Relaxed structures: Pm-3m LaCd(110) on F-43m ScPdSb(110)

4 cells of LaCd(110) on 3 of ScPdSb(110), with [001] along [1-1-2]; the film is strained by −0.8% and −0.8% in the plane and +0.9% along its normal. The learned potential PET-MAD placed the film on the substrate, for up to three pairs of terminations. DFT then relaxed up to 6 Å on each side of the interface, with the rest of the substrate held and the rest of the film rigid, and the same atoms of each slab alone.

The interface (20 Cd, 20 La, 30 Pd, 30 Sb and 30 Sc atoms), relaxed in r2SCAN+rVV10:
130
Lattice="4.4745 6.3279 0 -8.949 6.3279 0 0 0 48" pbc="T T F"
Sb -6.704 6.231 6.99
Sb -2.229 6.231 6.99
Sb 2.246 6.231 6.99
Pd 0.005 1.503 7.256
Sc -2.232 3.106 7.276
Pd -4.469 7.831 7.256
Pd 0.005 7.831 7.256
Sc -6.707 9.434 7.276
Sc -2.232 9.434 7.276
Sc -4.471 6.318 9.349
Sc 0.003 6.318 9.349
Sc -4.471 12.646 9.349
Sb -4.473 3.171 9.376
Sb 0.001 3.171 9.376
Pd -2.237 4.744 9.412
Pd 2.237 4.744 9.412
Sb -4.473 9.499 9.376
Pd -2.237 11.072 9.412
Pd 0 1.582 11.617
Sc -2.237 3.164 11.617
Sc 2.237 3.164 11.617
Sb -6.712 6.328 11.617
Sb -2.237 6.328 11.617
Sb 2.237 6.328 11.617
Pd -4.474 7.91 11.617
Pd 0 7.91 11.617
Sc -2.237 9.492 11.617
Sc 0 0 13.854
Sb -4.475 3.164 13.854
Sb 0 3.164 13.854
Pd -6.712 4.746 13.854
Pd -2.237 4.746 13.854
Pd 2.237 4.746 13.854
Sc -4.474 6.328 13.854
Sc 0 6.328 13.854
Sb -4.474 9.492 13.854
Pd 0 1.582 16.092
Sc -2.237 3.164 16.092
Sc 2.237 3.164 16.092
Sb -6.712 6.328 16.092
Sb -2.237 6.328 16.092
Sb 2.237 6.328 16.092
Pd -4.474 7.91 16.092
Pd 0 7.91 16.092
Sc -2.237 9.492 16.092
Sc 0 0 18.329
Sb -4.475 3.164 18.329
Sb 0 3.164 18.329
Pd -6.712 4.746 18.329
Pd -2.237 4.746 18.329
Pd 2.237 4.746 18.329
Sc -4.474 6.328 18.329
Sc 0 6.328 18.329
Sb -4.474 9.492 18.329
Pd 0 1.582 20.566
Sc -2.237 3.164 20.566
Sc 2.237 3.164 20.566
Sb -6.712 6.328 20.566
Sb -2.237 6.328 20.566
Sb 2.237 6.328 20.566
Pd -4.474 7.91 20.566
Pd 0 7.91 20.566
Sc -2.237 9.492 20.566
Sc 0.005 0.007 22.802
Sb -4.462 3.166 22.785
Sb 0.009 3.163 22.814
Pd -2.225 4.734 22.805
Pd 2.246 4.746 22.818
Pd -6.696 4.754 22.776
Sc -4.457 6.329 22.781
Sc 0.013 6.312 22.789
Sb -4.464 9.511 22.778
Pd 0.011 1.583 25.026
Sb -2.217 6.288 25.04
Sb -6.679 6.392 24.966
Pd -4.419 7.923 24.965
Pd 0.017 7.886 24.976
Sc -2.2 9.521 25.002
Sc -2.242 3.155 25.084
Sb 2.269 6.3 25.076
Sc -6.665 9.518 25.098
Pd -6.64 4.862 27.148
Sc 0.002 6.246 27.129
Sc -4.372 6.306 27.154
Sb -4.353 9.473 27.249
Sb 0.051 3.038 27.34
Sb -0.062 9.443 27.279
Sc -4.44 12.596 27.266
Pd -2.183 4.696 27.377
Pd 2.247 4.81 27.428
La -2.556 1.919 29.511
Cd -1.408 7.579 29.663
Cd -3.34 5.223 29.934
Cd 0.677 1.341 29.951
Cd 3.336 5.259 30.006
La -2.133 10.852 29.955
La 0.124 4.651 30.12
La -5.109 8.242 30.063
Cd 1.331 6.686 32.547
Cd -1.388 3.019 32.634
La -4.685 3.335 32.605
La 2.011 3.406 32.682
La -8.803 6.356 32.713
La -2.104 6.389 32.715
Cd -5.486 6.516 32.801
Cd -3.567 9.431 32.792
La -2.319 1.688 35.491
Cd 1.037 1.688 35.491
La -6.794 4.852 35.491
Cd -3.438 4.852 35.491
La -0.082 4.852 35.491
Cd 3.274 4.852 35.491
La -4.556 8.016 35.491
Cd -1.201 8.016 35.491
La -0.084 0.095 38.18
La -4.559 3.259 38.18
La 2.153 3.259 38.18
La -2.322 6.423 38.18
Cd -1.197 3.27 38.408
Cd -5.671 6.434 38.408
Cd 1.04 6.434 38.408
Cd -3.434 9.598 38.408
Cd 1.05 1.677 40.869
Cd -3.425 4.841 40.869
Cd 3.287 4.841 40.869
Cd -1.187 8.005 40.869
La -2.307 1.677 41.079
La -6.782 4.841 41.079
La -0.07 4.841 41.079
La -4.544 8.005 41.079

The strained slab of Pm-3m LaCd(110) alone (20 Cd and 20 La atoms), relaxed in r2SCAN+rVV10:
40
Lattice="4.4745 6.3279 0 -8.949 6.3279 0 0 0 25.6" pbc="T T F"
La -2.286 1.736 7.26
Cd 1.068 1.708 7.309
Cd -3.378 4.912 7.31
Cd 3.334 4.912 7.308
Cd -1.169 8.036 7.309
La -4.522 8.063 7.26
La -6.735 4.883 7.501
La -0.024 4.883 7.501
Cd -1.276 3.118 10.025
La -4.634 3.397 9.985
La 2.078 3.397 9.984
La -8.849 6.377 9.999
La -2.137 6.377 10.001
Cd -5.488 6.653 10.026
Cd 1.223 6.653 10.026
Cd -3.513 9.445 10.025
La -2.278 1.732 12.812
Cd 1.078 1.732 12.812
La -6.753 4.896 12.812
Cd -3.397 4.896 12.812
La -0.041 4.896 12.812
Cd 3.315 4.896 12.812
La -4.516 8.06 12.812
Cd -1.16 8.06 12.812
La -0.043 0.14 15.5
La -4.518 3.304 15.5
La 2.194 3.304 15.5
La -2.281 6.468 15.5
Cd -1.156 3.314 15.729
Cd -5.63 6.478 15.729
Cd 1.081 6.478 15.729
Cd -3.393 9.642 15.729
Cd 1.091 1.722 18.19
Cd -3.384 4.886 18.19
Cd 3.328 4.886 18.19
Cd -1.146 8.05 18.19
La -2.266 1.722 18.4
La -6.741 4.886 18.4
La -0.029 4.886 18.4
La -4.503 8.05 18.4
